Relaxed structures from a DFT study of interstitial H in amorphous Ga-Zn oxide (Ga:Zn = 1:2)

They can include metastable forms and reference structures, such as a clean host or a free molecule. Learned potentials proposed many of the starting structures, and made any amorphous part.

A periodic cell (Ga24HO84Zn48, charge -1), relaxed in r2SCAN:
157
Lattice="12.6194 0 0 0 12.6194 0 0 0 12.6194" pbc="T T T"
O 3.148 0.012 0.045
O 3.199 3.263 0.248
O 8.429 12.172 0.217
Ga 9.918 0.599 0.281
Zn 2.051 1.71 0.274
Zn 11.817 10.337 0.312
Zn 3.506 7.388 0.384
O 1.708 8.376 0.382
Ga 2.542 10.858 0.385
O 6.729 9.389 0.479
H 9.633 5.136 0.756
Zn 7.656 7.667 0.919
Zn 4.822 0.52 0.984
O 12.025 3.685 1.039
Zn 8.384 10.415 0.999
O 2.282 5.921 1.144
O 9.44 8.605 1.068
Ga 5.15 9.7 1.404
Ga 6.067 3.603 1.462
O 11.715 7.048 1.522
Ga 1.005 7.146 1.604
O 0.901 1.134 1.73
Ga 3.151 4.433 1.7
O 10.343 1.39 1.886
O 4.927 5.002 1.908
O 5.394 1.989 2.04
Ga 12.04 2.148 2.048
Zn 11.124 5.141 2.023
O 4.441 8.136 2.111
O 11.886 9.827 2.103
O 2.207 10.85 2.197
O 5.231 11.402 2.177
Ga 10.719 8.484 2.447
O 7.514 3.82 2.577
O 7.361 6.972 2.73
O 8.107 10.399 2.924
Zn 1.615 12.577 3.032
Zn 0.907 9.737 3.096
Zn 5.381 6.438 3.168
Zn 6.859 11.877 3.194
O 2.812 3.56 3.251
O 8.023 0.678 3.352
O 1.447 7.678 3.358
Ga 8.026 5.353 3.462
O 9.831 5.37 3.528
Zn 4.227 2.274 3.562
O 12.606 5.186 3.612
Ga 9.789 1.142 3.708
Zn 8.01 8.566 3.707
O 3.367 0.588 3.819
O 11.924 2.477 3.84
Zn 3.38 8.298 3.843
Zn 4.062 11.411 3.849
Zn 7.386 2.381 3.883
Zn 1.012 3.559 3.955
O 10.001 8.761 4.114
O 10.671 12.264 4.216
Zn 9.487 10.816 4.269
Zn 10.789 3.979 4.479
Ga 0.624 6.525 4.706
O 9.228 2.556 4.844
O 6.687 5.409 4.789
O 3.302 9.969 4.829
O 4.392 6.973 4.862
O 6.53 8.826 4.863
O 0.364 9.638 4.906
O 5.752 2.234 5.02
O 1.22 12.119 4.959
O 5.784 11.777 5.061
Zn 2.285 1.03 5.472
Zn 11.979 12.272 5.585
O 1.608 2.802 5.674
Zn 6.181 7.126 5.738
Zn 11.364 8.988 5.672
O 1.907 5.818 5.818
Ga 1.77 10.329 5.802
O 11.972 7.183 5.89
Ga 6.652 10.312 5.877
Zn 6.119 3.948 5.986
O 8.438 10.76 5.957
Ga 5.466 0.714 6.069
Zn 2.753 4.207 6.262
O 11.146 4.023 6.413
Zn 3.281 7.031 6.517
O 11.118 10.667 6.741
O 3.755 0.902 6.792
Zn 12.596 2.779 6.787
Zn 9.376 3.192 6.776
O 12.088 0.954 6.979
O 4.423 3.811 7.127
Zn 11.275 5.844 7.059
O 2.126 8.552 7.095
O 7.644 4.003 7.182
O 7.227 7.136 7.37
Ga 9.415 10.65 7.516
O 1.672 11.05 7.537
O 6.193 9.891 7.605
O 6.295 0.461 7.691
Ga 7.882 5.56 8.125
Zn 2.906 12.368 8.108
O 4.018 6.566 8.224
Ga 0.784 7.873 8.226
O 9.723 5.736 8.276
Zn 12.453 10.919 8.265
Zn 10.89 0.651 8.389
Zn 7.99 0.841 8.403
Zn 3.932 2.363 8.372
O 1.04 3.216 8.437
O 0.094 6.192 8.444
O 9.588 2.172 8.498
Ga 7.217 8.614 8.509
Zn 4.983 4.981 8.625
O 9.001 9.19 8.604
Zn 2.872 9.673 8.64
O 9.352 12.12 8.579
O 12.094 9.057 8.671
Zn 5.781 11.447 8.706
O 3.914 11.142 9.345
Ga 0.702 4.739 9.404
O 2.932 1.125 9.49
Zn 1.033 1.626 9.482
O 6.635 5.432 9.514
O 12.466 12.494 9.508
Zn 10.545 8.601 9.74
O 1.935 8.351 9.775
Zn 3.161 6.838 9.916
O 4.727 3.377 10.002
Ga 10.305 5.403 10.001
O 6.333 8.288 10.1
O 7.521 1.669 10.258
Ga 9.155 2.565 10.26
O 11.789 4.371 10.397
O 2.132 5.233 10.369
O 6.644 11.169 10.362
O 8.966 4.31 10.624
O 10.089 7.012 10.765
Zn 3.906 12.601 10.807
Ga 6.171 6.608 10.869
Ga 6.023 2.545 11.031
Zn 3.464 4.298 11.296
Zn 0.885 8.907 11.288
Zn 5.823 9.752 11.284
Ga 0.067 12.463 11.346
Zn 7.237 12.584 11.405
O 0.634 1.635 11.46
O 4.379 6.475 11.459
O 11.59 9.069 11.511
O 10.216 1.881 11.585
O 5.448 0.894 11.712
O 1.086 10.943 11.84
Zn 11.811 3.085 11.852
O 7.263 6.378 12.275
O 6.737 3.549 12.383
Zn 8.354 4.802 12.413
Zn 10.686 7.586 12.441
O 11.296 12.095 12.45
O 4.097 9.91 12.476

A periodic cell (Ga24HO84Zn48, charge -1), relaxed in HSE06:
157
Lattice="12.6194 0 0 0 12.6194 0 0 0 12.6194" pbc="T T T"
O 3.146 0.032 0.042
O 8.441 12.166 0.206
Ga 9.922 0.596 0.277
Zn 2.035 1.719 0.276
O 3.181 3.275 0.252
Zn 11.828 10.345 0.304
Zn 3.5 7.368 0.399
O 1.708 8.353 0.388
Ga 2.545 10.887 0.386
O 6.72 9.388 0.484
H 9.621 5.177 0.756
Zn 7.651 7.662 0.918
Zn 4.83 0.519 0.979
O 11.998 3.678 1.039
Zn 8.377 10.411 0.998
O 9.436 8.602 1.066
O 2.278 5.914 1.164
Ga 5.138 9.705 1.394
Ga 6.063 3.609 1.463
O 11.717 7.056 1.528
Ga 1.004 7.138 1.615
O 0.899 1.155 1.743
Ga 3.151 4.428 1.71
O 10.347 1.371 1.887
O 4.923 5.001 1.913
O 5.381 2.002 2.031
Zn 11.146 5.15 2.046
Ga 12.029 2.15 2.051
O 4.442 8.145 2.106
O 11.88 9.832 2.094
O 2.193 10.863 2.188
O 5.23 11.397 2.179
Ga 10.72 8.491 2.433
O 7.502 3.824 2.58
O 7.368 6.967 2.731
O 8.114 10.396 2.923
Zn 1.619 12.585 3.03
Zn 0.9 9.735 3.086
Zn 5.385 6.428 3.182
Zn 6.86 11.857 3.206
O 8.007 0.679 3.315
O 2.821 3.564 3.262
O 1.448 7.69 3.359
O 9.828 5.341 3.535
Ga 8.029 5.351 3.458
Zn 4.229 2.269 3.56
O 0.015 5.205 3.589
Ga 9.763 1.12 3.693
Zn 8.017 8.564 3.701
O 3.367 0.589 3.829
O 11.933 2.496 3.833
Zn 3.388 8.3 3.841
Zn 7.382 2.373 3.872
Zn 4.069 11.417 3.853
Zn 1.014 3.57 3.959
O 10.008 8.757 4.101
O 10.654 12.263 4.218
Zn 9.493 10.798 4.275
Zn 10.762 3.943 4.487
Ga 0.633 6.527 4.701
O 9.221 2.524 4.843
O 6.692 5.407 4.785
O 3.292 9.977 4.82
O 4.404 6.989 4.869
O 6.555 8.825 4.872
O 0.366 9.652 4.902
O 5.761 2.225 5.025
O 1.215 12.132 4.96
O 5.793 11.771 5.069
Zn 2.289 1.036 5.476
Zn 11.97 12.279 5.578
O 1.603 2.804 5.681
Zn 6.201 7.127 5.737
Zn 11.378 8.976 5.663
O 1.923 5.822 5.801
Ga 1.766 10.351 5.788
O 11.966 7.168 5.868
Ga 6.664 10.308 5.883
Zn 6.123 3.943 5.986
O 8.443 10.76 5.963
Ga 5.473 0.708 6.07
Zn 2.752 4.207 6.255
O 11.135 4.02 6.412
Zn 3.278 7.038 6.524
O 11.118 10.655 6.743
O 3.765 0.896 6.791
Zn 12.588 2.772 6.791
Zn 9.374 3.185 6.782
O 12.063 0.953 6.976
O 4.424 3.81 7.127
Zn 11.277 5.842 7.057
O 2.119 8.548 7.105
O 7.647 4.011 7.178
O 7.238 7.134 7.376
Ga 9.421 10.645 7.517
O 1.682 11.051 7.525
O 6.205 9.882 7.603
O 6.298 0.449 7.688
Ga 7.887 5.56 8.125
Zn 2.921 12.363 8.107
O 4.019 6.562 8.227
Ga 0.788 7.878 8.244
O 9.723 5.732 8.281
Zn 12.463 10.917 8.254
Zn 10.883 0.646 8.397
Zn 7.988 0.83 8.415
Zn 3.953 2.354 8.373
O 0.106 6.195 8.435
O 9.576 2.164 8.506
O 1.004 3.218 8.452
Ga 7.227 8.609 8.509
Zn 4.983 4.979 8.624
O 9.002 9.193 8.606
Zn 2.867 9.673 8.634
O 9.35 12.111 8.576
O 12.1 9.06 8.679
Zn 5.786 11.428 8.705
O 3.916 11.143 9.338
Ga 0.692 4.745 9.407
O 2.934 1.124 9.483
Zn 1.04 1.631 9.494
O 6.635 5.44 9.507
O 12.466 12.493 9.505
Zn 10.549 8.61 9.748
O 1.939 8.354 9.78
Zn 3.155 6.832 9.915
O 4.733 3.37 10.009
Ga 10.3 5.409 10.004
O 6.338 8.287 10.094
O 7.517 1.673 10.263
Ga 9.149 2.564 10.262
O 11.787 4.395 10.41
O 2.132 5.223 10.358
O 6.642 11.172 10.365
O 8.972 4.307 10.623
O 10.096 7.015 10.762
Zn 3.907 12.606 10.806
Ga 6.165 6.61 10.86
Ga 6.024 2.542 11.039
Zn 3.461 4.295 11.296
Zn 0.897 8.903 11.305
Zn 5.845 9.746 11.286
Ga 0.063 12.463 11.337
Zn 7.243 12.584 11.403
O 0.624 1.632 11.46
O 4.378 6.482 11.454
O 11.6 9.062 11.521
O 10.204 1.883 11.588
O 5.454 0.891 11.712
O 1.088 10.953 11.846
Zn 11.797 3.093 11.851
O 7.254 6.387 12.263
O 6.727 3.551 12.387
Zn 8.342 4.812 12.401
Zn 10.684 7.585 12.442
O 11.295 12.097 12.436
O 4.094 9.943 12.476

A periodic cell (Ga24HO84Zn48, charge -1), relaxed in r2SCAN:
157
Lattice="12.6194 0 0 0 12.6194 0 0 0 12.6194" pbc="T T T"
O 2.998 0.016 0.08
O 3.076 3.205 0.244
Zn 3.436 7.733 0.24
Zn 1.892 1.671 0.315
Zn 11.789 10.298 0.311
Ga 9.8 0.621 0.411
O 1.56 8.465 0.381
O 6.778 9.382 0.371
Ga 2.367 10.846 0.428
O 8.194 12.324 0.544
Zn 8.635 10.199 0.772
Zn 4.65 0.526 1.018
O 2.327 5.993 1.049
Zn 7.575 7.617 0.957
O 11.917 3.695 1.092
O 9.444 8.267 1.146
Ga 5.161 9.784 1.151
Ga 6.045 3.579 1.464
O 11.779 6.979 1.526
Ga 3.131 4.48 1.63
Ga 1.057 7.163 1.609
O 0.763 1.114 1.772
O 4.919 4.99 1.863
O 10.241 1.43 1.999
O 5.363 1.969 2.038
O 4.477 8.243 2.026
Ga 11.947 2.164 2.127
O 11.779 9.775 2.107
O 5.299 11.443 2.053
Zn 11.386 5.151 2.25
O 2.075 10.876 2.224
Zn 7.156 11.952 2.436
Ga 10.729 8.342 2.484
O 7.491 3.745 2.578
O 8.311 10.357 2.691
O 7.306 6.918 2.756
Zn 5.293 6.572 2.949
Zn 1.578 12.582 3.049
Zn 0.823 9.732 3.083
O 2.784 3.592 3.181
O 9.817 5.311 3.441
O 1.519 7.716 3.357
O 7.949 0.584 3.538
Ga 7.992 5.292 3.46
Zn 4.188 2.305 3.571
Zn 8.031 8.597 3.616
O 0.084 5.308 3.733
O 3.337 0.606 3.768
Ga 9.693 1.109 3.809
Zn 3.454 8.423 3.78
Zn 4.222 11.495 3.836
Zn 7.278 2.318 3.912
O 11.931 2.6 3.891
Zn 1.031 3.625 3.99
O 10.026 8.673 4.152
Zn 9.524 10.803 4.163
O 10.693 12.277 4.201
Zn 10.618 3.918 4.534
O 4.437 7.008 4.748
Ga 0.771 6.634 4.794
O 6.584 8.854 4.795
O 3.34 10.054 4.782
O 9.152 2.525 4.937
O 6.831 5.312 4.903
O 0.393 9.598 4.907
O 1.213 12.125 4.968
O 5.687 2.227 5.083
O 5.691 11.81 5.166
Zn 2.254 1.056 5.449
Zn 6.252 7.09 5.568
Zn 11.982 12.284 5.59
O 1.62 2.848 5.69
Zn 11.369 9.001 5.662
Ga 1.801 10.361 5.756
Ga 6.663 10.379 5.768
O 8.473 10.754 5.842
O 2.011 5.862 5.903
Zn 6.145 3.903 6.069
O 12.164 7.266 6.112
Ga 5.427 0.704 6.168
Zn 2.786 4.21 6.321
O 11.078 4.031 6.42
Zn 3.436 7.077 6.497
O 11.167 10.702 6.683
O 3.667 0.923 6.802
Zn 12.565 2.806 6.764
Zn 9.332 3.131 6.923
O 12.153 0.961 6.97
O 2.158 8.533 7.029
Zn 11.268 5.816 7.077
O 4.44 3.816 7.188
O 7.247 7.068 7.266
O 7.596 3.933 7.371
Ga 9.459 10.692 7.391
O 6.254 9.903 7.509
O 1.643 11.028 7.519
O 6.067 0.455 7.88
Ga 0.673 7.824 7.978
Ga 7.865 5.561 8.148
Zn 2.845 12.362 8.111
O 4.183 6.64 8.217
Zn 10.898 0.723 8.35
Zn 3.971 2.259 8.348
O 9.703 5.741 8.309
Ga 7.338 8.604 8.251
Zn 12.431 10.903 8.27
O 9.383 12.169 8.434
O 0.916 3.174 8.469
O 0.034 6.16 8.488
O 9.083 9.214 8.463
O 9.851 2.314 8.63
O 12.054 9.033 8.598
Zn 2.761 9.631 8.628
Zn 4.984 4.974 8.694
Zn 7.727 0.317 8.802
Zn 5.628 11.228 8.771
Ga 0.677 4.716 9.413
O 3.81 11.092 9.363
O 2.859 1.098 9.527
Zn 0.95 1.567 9.48
O 12.376 12.459 9.526
O 6.646 5.562 9.644
O 1.809 8.299 9.682
Zn 10.545 8.579 9.718
Zn 3.096 6.862 9.803
O 4.702 3.304 9.951
Ga 10.342 5.403 10.016
O 6.694 8.494 9.967
O 6.998 11.415 10.13
O 2.257 5.138 10.183
O 7.506 1.646 10.331
Ga 9.162 2.493 10.286
O 11.842 4.466 10.543
O 9.083 4.252 10.721
Ga 6.024 7.016 10.777
O 10.022 7.004 10.771
Zn 3.714 12.467 10.849
Ga 5.892 2.367 10.989
Zn 7.546 9.805 11.055
Zn 3.255 3.953 11.175
Zn 0.83 8.89 11.201
O 4.301 6.943 11.321
Ga 12.482 12.47 11.376
O 0.499 1.62 11.478
Zn 7.535 4.875 11.509
O 11.554 9.04 11.486
Zn 7.119 12.57 11.62
O 5.32 0.753 11.695
O 10.15 1.847 11.691
H 9.044 10.02 11.715
Zn 11.724 3.083 11.894
O 0.916 10.973 11.87
O 7.029 6.506 12.215
O 6.479 3.48 12.309
Zn 10.72 7.546 12.429
O 3.857 9.925 12.491
O 11.091 12.041 12.489

A periodic cell (Ga24HO84Zn48, charge -1), relaxed in HSE06:
157
Lattice="12.6194 0 0 0 12.6194 0 0 0 12.6194" pbc="T T T"
O 3 0.027 0.075
O 3.057 3.219 0.249
Zn 1.881 1.675 0.316
Zn 3.432 7.728 0.253
Zn 11.807 10.309 0.307
Ga 9.806 0.618 0.411
O 1.556 8.447 0.387
O 6.77 9.385 0.375
Ga 2.369 10.869 0.431
O 8.202 12.323 0.534
Zn 8.632 10.19 0.77
Zn 4.658 0.52 1.014
Zn 7.569 7.613 0.953
O 11.893 3.693 1.092
O 2.327 5.994 1.074
O 9.441 8.259 1.144
Ga 5.156 9.784 1.153
Ga 6.039 3.584 1.464
O 11.777 6.982 1.531
Ga 3.13 4.478 1.638
Ga 1.052 7.156 1.62
O 0.765 1.139 1.786
O 4.917 4.99 1.866
O 10.246 1.416 2
O 5.355 1.978 2.027
O 4.482 8.248 2.03
Ga 11.939 2.17 2.128
O 11.771 9.774 2.097
O 5.303 11.441 2.05
O 2.05 10.889 2.214
Zn 11.384 5.154 2.257
Zn 7.171 11.939 2.42
Ga 10.728 8.345 2.473
O 7.483 3.749 2.573
O 8.319 10.351 2.689
O 7.309 6.914 2.752
Zn 5.292 6.573 2.957
Zn 1.582 12.589 3.049
Zn 0.812 9.731 3.075
O 2.794 3.597 3.19
O 9.81 5.29 3.444
O 1.512 7.727 3.359
O 7.943 0.584 3.52
Ga 7.99 5.29 3.456
Zn 4.19 2.3 3.563
Zn 8.041 8.592 3.614
O 0.107 5.322 3.71
O 3.339 0.608 3.776
Ga 9.682 1.098 3.803
Zn 3.454 8.423 3.786
Zn 4.236 11.503 3.845
Zn 7.281 2.314 3.902
O 11.932 2.619 3.881
Zn 1.034 3.634 3.993
O 10.034 8.667 4.141
Zn 9.528 10.794 4.164
O 10.682 12.278 4.204
Zn 10.601 3.897 4.543
Ga 0.775 6.634 4.79
O 4.447 7.022 4.758
O 6.607 8.851 4.803
O 3.329 10.065 4.77
O 9.148 2.507 4.935
O 6.831 5.31 4.895
O 0.393 9.618 4.905
O 1.208 12.142 4.971
O 5.699 2.221 5.085
O 5.699 11.802 5.177
Zn 2.265 1.063 5.454
Zn 6.268 7.09 5.566
Zn 11.975 12.288 5.588
O 1.614 2.849 5.695
Zn 11.384 8.991 5.657
Ga 1.796 10.388 5.74
Ga 6.675 10.374 5.771
O 8.479 10.748 5.843
O 2.024 5.862 5.879
Zn 6.148 3.899 6.066
O 12.163 7.254 6.094
Ga 5.438 0.7 6.166
Zn 2.784 4.21 6.314
O 11.069 4.031 6.424
Zn 3.428 7.078 6.506
O 11.167 10.694 6.684
O 3.682 0.916 6.801
Zn 12.56 2.8 6.773
Zn 9.331 3.131 6.933
O 12.122 0.963 6.971
O 2.154 8.525 7.04
Zn 11.268 5.817 7.079
O 4.438 3.812 7.187
O 7.251 7.064 7.274
O 7.595 3.943 7.366
Ga 9.462 10.686 7.388
O 6.266 9.896 7.505
O 1.659 11.027 7.509
O 6.079 0.448 7.87
Ga 0.684 7.828 7.998
Zn 2.873 12.35 8.11
Ga 7.867 5.561 8.15
O 4.168 6.625 8.228
Ga 7.347 8.602 8.249
Zn 3.978 2.253 8.346
O 9.701 5.734 8.317
Zn 12.443 10.903 8.256
Zn 10.883 0.713 8.359
O 9.375 12.155 8.429
O 0.899 3.177 8.483
O 0.051 6.158 8.475
O 9.087 9.209 8.456
O 9.816 2.291 8.639
O 12.063 9.034 8.597
Zn 2.764 9.628 8.624
Zn 4.985 4.968 8.69
Zn 7.731 0.324 8.808
Zn 5.644 11.22 8.768
Ga 0.668 4.719 9.418
O 3.825 11.088 9.36
O 2.858 1.092 9.518
Zn 0.955 1.566 9.487
O 12.375 12.459 9.524
O 6.643 5.562 9.639
O 1.813 8.303 9.687
Zn 10.554 8.585 9.719
Zn 3.088 6.853 9.816
O 4.698 3.295 9.959
Ga 10.332 5.403 10.023
O 6.692 8.489 9.956
O 7 11.418 10.135
O 2.235 5.137 10.206
O 7.5 1.654 10.341
Ga 9.155 2.497 10.298
O 11.831 4.469 10.537
O 9.078 4.253 10.728
Ga 6.021 7.017 10.768
O 10.043 7.006 10.767
Zn 3.717 12.472 10.845
Ga 5.887 2.367 10.997
Zn 7.524 9.801 11.056
Zn 3.258 3.958 11.178
Zn 0.84 8.887 11.215
O 4.305 6.954 11.323
Ga 12.481 12.47 11.367
O 0.492 1.617 11.478
Zn 7.524 4.875 11.507
O 11.563 9.044 11.489
Zn 7.125 12.581 11.613
O 5.324 0.754 11.696
O 10.139 1.851 11.697
H 9.047 10.013 11.707
Zn 11.716 3.089 11.895
O 0.921 10.984 11.872
O 7.043 6.519 12.193
O 6.464 3.488 12.309
Zn 10.721 7.56 12.426
O 3.847 9.933 12.506
O 11.092 12.045 12.479
